Relaxed surfaces of Sc5Si3 (P63/mcm)

Miller indices refer to the conventional cell with roughly a = 7.9 Å, c = 5.8 Å. A slab's termination, or an adsorbate's site, needn't be the most stable one. Unless it was free, the lattice is the bulk crystal's, which may come from another functional.

A (0001) slab with H added as an adsorbate (HSc20Si12), relaxed in RPBE with the first 23 atoms held:
33
Lattice="7.9571 0 0 -3.9785 6.891 0 0 0 26.677" pbc="T T F"
Sc 3.979 2.297 6.32
Si 4.85 0.08 7.649
Si 1.623 2.651 7.649
Si 5.462 4.16 7.649
Sc -0.987 1.758 7.892
Sc 2.949 5.157 7.892
Sc -1.962 6.867 7.892
Sc 0 4.594 8.992
Sc 3.979 2.297 9.212
Sc 6.002 0.007 10.649
Sc 0.983 1.69 10.649
Si -1.55 2.719 10.609
Si 2.399 4.189 10.609
Sc 4.95 5.194 10.649
Si -0.849 6.874 10.609
Sc 0 4.594 12.032
Sc 3.979 2.297 12.145
Sc -0.972 1.697 13.528
Sc 2.995 5.201 13.528
Sc -2.023 6.884 13.528
Si 4.828 0.017 13.568
Si 1.579 2.702 13.568
Si 5.529 4.172 13.568
Sc 0.001 4.594 14.959
Sc 3.98 2.297 15.214
Sc 6.069 0.003 16.329
Sc 0.95 1.634 16.329
Sc 4.921 5.252 16.329
Si -1.519 2.785 16.519
Si 2.328 4.181 16.52
Si -0.804 6.814 16.52
H 0.001 0 17.169
Sc 0.002 4.593 17.856

A (0001) slab with H added as an adsorbate (HSc20Si12), relaxed in RPBE with the first 23 atoms held:
33
Lattice="7.9571 0 0 -3.9785 6.891 0 0 0 26.677" pbc="T T F"
Sc 3.979 2.297 6.32
Si 4.85 0.08 7.649
Si 1.623 2.651 7.649
Si 5.462 4.16 7.649
Sc -0.987 1.758 7.892
Sc 2.949 5.157 7.892
Sc -1.962 6.867 7.892
Sc 0 4.594 8.992
Sc 3.979 2.297 9.212
Sc 6.002 0.007 10.649
Sc 0.983 1.69 10.649
Si -1.55 2.719 10.609
Si 2.399 4.189 10.609
Sc 4.95 5.194 10.649
Si -0.849 6.874 10.609
Sc 0 4.594 12.032
Sc 3.979 2.297 12.145
Sc -0.972 1.697 13.528
Sc 2.995 5.201 13.528
Sc -2.023 6.884 13.528
Si 4.828 0.017 13.568
Si 1.579 2.702 13.568
Si 5.529 4.172 13.568
Sc 0.003 4.59 14.969
Sc 3.963 2.334 15.177
Sc 5.937 0.022 16.278
Sc 1.031 1.74 16.279
Si -1.478 2.694 16.397
Si -0.863 6.844 16.419
Sc 4.992 5.097 16.532
Si 2.311 4.25 16.584
Sc -0.206 4.63 17.905
H -2.102 4.856 18.36

A (0001) slab with OH added as an adsorbate (HOSc20Si12), relaxed in RPBE with the first 23 atoms held:
34
Lattice="7.9571 0 0 -3.9785 6.891 0 0 0 26.677" pbc="T T F"
Sc 3.979 2.297 6.32
Si 4.85 0.08 7.649
Si 1.623 2.651 7.649
Si 5.462 4.16 7.649
Sc -0.987 1.758 7.892
Sc 2.949 5.157 7.892
Sc -1.962 6.867 7.892
Sc 0 4.594 8.992
Sc 3.979 2.297 9.212
Sc 6.002 0.007 10.649
Sc 0.983 1.69 10.649
Si -1.55 2.719 10.609
Si 2.399 4.189 10.609
Sc 4.95 5.194 10.649
Si -0.849 6.874 10.609
Sc 0 4.594 12.032
Sc 3.979 2.297 12.145
Sc -0.972 1.697 13.528
Sc 2.995 5.201 13.528
Sc -2.023 6.884 13.528
Si 4.828 0.017 13.568
Si 1.579 2.702 13.568
Si 5.529 4.172 13.568
Sc 0 4.594 14.943
Sc 3.979 2.297 15.211
Sc 0.942 1.656 16.349
Sc 2.073 6.878 16.35
Sc -3.015 5.247 16.35
Si -1.544 2.826 16.503
Si 2.303 4.14 16.501
Si -0.759 6.816 16.504
O 0 0 17.449
Sc 0.001 4.594 17.846
H 0.002 0.003 18.421

A (0001) slab with OH added as an adsorbate (HOSc20Si12), relaxed in RPBE with the first 23 atoms held:
34
Lattice="7.9571 0 0 -3.9785 6.891 0 0 0 26.677" pbc="T T F"
Sc 3.979 2.297 6.32
Si 4.85 0.08 7.649
Si 1.623 2.651 7.649
Si 5.462 4.16 7.649
Sc -0.987 1.758 7.892
Sc 2.949 5.157 7.892
Sc -1.962 6.867 7.892
Sc 0 4.594 8.992
Sc 3.979 2.297 9.212
Sc 6.002 0.007 10.649
Sc 0.983 1.69 10.649
Si -1.55 2.719 10.609
Si 2.399 4.189 10.609
Sc 4.95 5.194 10.649
Si -0.849 6.874 10.609
Sc 0 4.594 12.032
Sc 3.979 2.297 12.145
Sc -0.972 1.697 13.528
Sc 2.995 5.201 13.528
Sc -2.023 6.884 13.528
Si 4.828 0.017 13.568
Si 1.579 2.702 13.568
Si 5.529 4.172 13.568
Sc 0.012 4.591 14.968
Sc 3.949 2.35 15.178
Sc 5.923 0.029 16.28
Sc 1.027 1.754 16.285
Si -1.479 2.691 16.331
Si -0.871 6.853 16.401
Si 2.298 4.257 16.61
Sc 4.964 5.117 16.61
Sc -0.255 4.663 17.932
O -2.208 4.789 18.64
H 5.338 3.973 18.977

A (0001) slab with OH added as an adsorbate (HOSc20Si12), relaxed in RPBE with the first 23 atoms held:
34
Lattice="7.9571 0 0 -3.9785 6.891 0 0 0 26.677" pbc="T T F"
Sc 3.979 2.297 6.32
Si 4.85 0.08 7.649
Si 1.623 2.651 7.649
Si 5.462 4.16 7.649
Sc -0.987 1.758 7.892
Sc 2.949 5.157 7.892
Sc -1.962 6.867 7.892
Sc 0 4.594 8.992
Sc 3.979 2.297 9.212
Sc 6.002 0.007 10.649
Sc 0.983 1.69 10.649
Si -1.55 2.719 10.609
Si 2.399 4.189 10.609
Sc 4.95 5.194 10.649
Si -0.849 6.874 10.609
Sc 0 4.594 12.032
Sc 3.979 2.297 12.145
Sc -0.972 1.697 13.528
Sc 2.995 5.201 13.528
Sc -2.023 6.884 13.528
Si 4.828 0.017 13.568
Si 1.579 2.702 13.568
Si 5.529 4.172 13.568
Sc 0 4.594 14.995
Sc 3.979 2.297 15.189
Sc 5.938 0.025 16.288
Sc 1.031 1.734 16.288
Sc 4.965 5.129 16.289
Si -1.479 2.715 16.488
Si 2.365 4.252 16.49
Si -0.888 6.813 16.489
Sc -0.002 4.593 18.076
O -0.005 4.59 19.949
H -0.005 4.578 20.912

A (10-12) slab with H added as an adsorbate (HSc30Si18), relaxed in RPBE with the first 26 atoms held:
49
Lattice="7.9571 0 0 0 14.9873 0 0 0 22.4528" pbc="T T F"
Si 1.391 0.682 6.328
Si 2.588 8.176 6.328
Sc 0.127 3.01 6.777
Sc 3.852 10.504 6.777
Sc 5.001 7.339 6.856
Sc 6.935 14.832 6.856
Si 7.131 5.709 7.3
Si 4.805 13.203 7.3
Sc 3.839 0.943 7.548
Sc 2.004 5.856 7.498
Sc 0.14 8.436 7.548
Sc 1.974 13.35 7.498
Sc 5.01 4.257 8.212
Sc 6.926 11.75 8.212
Si 2.43 3.308 8.368
Si 1.549 10.802 8.368
Si 6.339 1.876 8.714
Si 5.597 9.37 8.714
Sc 0.95 0.973 9.268
Sc 3.028 8.467 9.268
Sc 0.005 4.204 9.563
Sc 3.974 11.698 9.563
Si 0.888 6.915 9.976
Sc 6.031 6.915 9.976
Si 3.091 14.409 9.976
Sc 5.905 14.409 9.976
Sc 3.967 2.133 10.389
Sc 7.949 9.619 10.394
Sc 3.022 5.367 10.674
Sc 0.938 12.858 10.674
Si 5.596 4.472 11.262
Si 6.323 11.942 11.253
Si 2.398 10.568 11.547
Si 1.548 3.046 11.6
Sc 6.928 2.081 11.727
Sc 4.959 9.53 11.855
Sc 1.963 0.487 12.442
Sc 0.13 5.426 12.388
Sc 3.827 12.897 12.398
Sc 2.129 8.008 12.49
Si 4.805 0.626 12.646
Si 7.196 8.125 12.66
Sc 4.926 6.624 13.08
Sc 6.934 13.986 13.093
Sc 3.861 3.297 13.181
Sc 0.144 10.818 13.177
H 4 8.414 13.28
Si 2.566 5.573 13.56
Si 1.39 13.155 13.625

A (10-12) slab with H added as an adsorbate (HSc30Si18), relaxed in RPBE with the first 26 atoms held:
49
Lattice="7.9571 0 0 0 14.9873 0 0 0 22.4528" pbc="T T F"
Si 1.391 0.682 6.328
Si 2.588 8.176 6.328
Sc 0.127 3.01 6.777
Sc 3.852 10.504 6.777
Sc 5.001 7.339 6.856
Sc 6.935 14.832 6.856
Si 7.131 5.709 7.3
Si 4.805 13.203 7.3
Sc 3.839 0.943 7.548
Sc 2.004 5.856 7.498
Sc 0.14 8.436 7.548
Sc 1.974 13.35 7.498
Sc 5.01 4.257 8.212
Sc 6.926 11.75 8.212
Si 2.43 3.308 8.368
Si 1.549 10.802 8.368
Si 6.339 1.876 8.714
Si 5.597 9.37 8.714
Sc 0.95 0.973 9.268
Sc 3.028 8.467 9.268
Sc 0.005 4.204 9.563
Sc 3.974 11.698 9.563
Si 0.888 6.915 9.976
Sc 6.031 6.915 9.976
Si 3.091 14.409 9.976
Sc 5.905 14.409 9.976
Sc 3.967 2.146 10.377
Sc 0.025 9.614 10.389
Sc 3.027 5.363 10.688
Sc 0.96 12.859 10.706
Si 6.366 11.927 11.13
Si 5.597 4.459 11.239
Si 1.546 3.028 11.589
Si 2.441 10.525 11.614
Sc 6.928 2.069 11.736
Sc 5.007 9.546 11.7
Sc 0.138 5.393 12.402
Sc 1.972 0.474 12.45
Sc 2.005 7.973 12.466
Si 4.794 0.646 12.6
Si 7.128 8.117 12.644
Sc 3.923 12.851 12.551
Sc 4.999 6.487 13.097
Sc 3.849 3.313 13.169
Sc 0.097 10.814 13.161
Sc 6.845 13.908 13.152
Si 2.587 5.647 13.618
Si 1.373 13.136 13.593
H 5.445 12.673 13.917

A (10-12) slab with OH added as an adsorbate (HOSc30Si18), relaxed in RPBE with the first 26 atoms held:
50
Lattice="7.9571 0 0 0 14.9873 0 0 0 22.4528" pbc="T T F"
Si 1.391 0.682 6.328
Si 2.588 8.176 6.328
Sc 0.127 3.01 6.777
Sc 3.852 10.504 6.777
Sc 5.001 7.339 6.856
Sc 6.935 14.832 6.856
Si 7.131 5.709 7.3
Si 4.805 13.203 7.3
Sc 3.839 0.943 7.548
Sc 2.004 5.856 7.498
Sc 0.14 8.436 7.548
Sc 1.974 13.35 7.498
Sc 5.01 4.257 8.212
Sc 6.926 11.75 8.212
Si 2.43 3.308 8.368
Si 1.549 10.802 8.368
Si 6.339 1.876 8.714
Si 5.597 9.37 8.714
Sc 0.95 0.973 9.268
Sc 3.028 8.467 9.268
Sc 0.005 4.204 9.563
Sc 3.974 11.698 9.563
Si 0.888 6.915 9.976
Sc 6.031 6.915 9.976
Si 3.091 14.409 9.976
Sc 5.905 14.409 9.976
Sc 3.969 2.157 10.369
Sc 0.021 9.608 10.385
Sc 3.028 5.359 10.689
Sc 0.957 12.863 10.711
Si 6.371 11.924 11.118
Si 5.6 4.455 11.24
Si 1.542 3.023 11.589
Si 2.439 10.51 11.597
Sc 6.929 2.054 11.738
Sc 5.01 9.54 11.7
Sc 1.97 0.473 12.441
Sc 0.14 5.388 12.404
Sc 2.004 7.963 12.465
Si 4.785 0.641 12.567
Sc 3.888 12.811 12.61
Si 7.129 8.116 12.651
Sc 5.002 6.48 13.1
Sc 3.848 3.309 13.165
Sc 0.129 10.81 13.152
Sc 6.808 13.866 13.2
Si 2.59 5.644 13.623
Si 1.362 13.151 13.623
O 5.387 12.599 14.147
H 5.089 12.737 15.063

A (10-12) slab with OH added as an adsorbate (HOSc30Si18), relaxed in RPBE with the first 26 atoms held:
50
Lattice="7.9571 0 0 0 14.9873 0 0 0 22.4528" pbc="T T F"
Si 1.391 0.682 6.328
Si 2.588 8.176 6.328
Sc 0.127 3.01 6.777
Sc 3.852 10.504 6.777
Sc 5.001 7.339 6.856
Sc 6.935 14.832 6.856
Si 7.131 5.709 7.3
Si 4.805 13.203 7.3
Sc 3.839 0.943 7.548
Sc 2.004 5.856 7.498
Sc 0.14 8.436 7.548
Sc 1.974 13.35 7.498
Sc 5.01 4.257 8.212
Sc 6.926 11.75 8.212
Si 2.43 3.308 8.368
Si 1.549 10.802 8.368
Si 6.339 1.876 8.714
Si 5.597 9.37 8.714
Sc 0.95 0.973 9.268
Sc 3.028 8.467 9.268
Sc 0.005 4.204 9.563
Sc 3.974 11.698 9.563
Si 0.888 6.915 9.976
Sc 6.031 6.915 9.976
Si 3.091 14.409 9.976
Sc 5.905 14.409 9.976
Sc 4.001 2.126 10.387
Sc 0.018 9.625 10.387
Sc 3.048 5.367 10.668
Sc 0.953 12.862 10.666
Si 5.614 4.446 11.241
Si 6.341 11.96 11.245
Si 1.602 3.079 11.51
Si 2.416 10.562 11.636
Sc 4.993 9.573 11.725
Sc 6.971 2.062 11.927
Sc 0.16 5.397 12.394
Sc 2.011 7.984 12.44
Sc 3.888 12.913 12.388
Sc 1.865 0.503 12.518
Si 7.12 8.103 12.63
Si 4.707 0.621 12.658
Sc 5.005 6.473 13.099
Sc 7.02 14.072 13.128
Sc 3.831 3.327 13.165
Sc 0.044 10.749 13.188
Si 1.445 12.953 13.497
O 7.948 0.991 13.582
Si 2.585 5.659 13.633
H 7.919 1.412 14.458
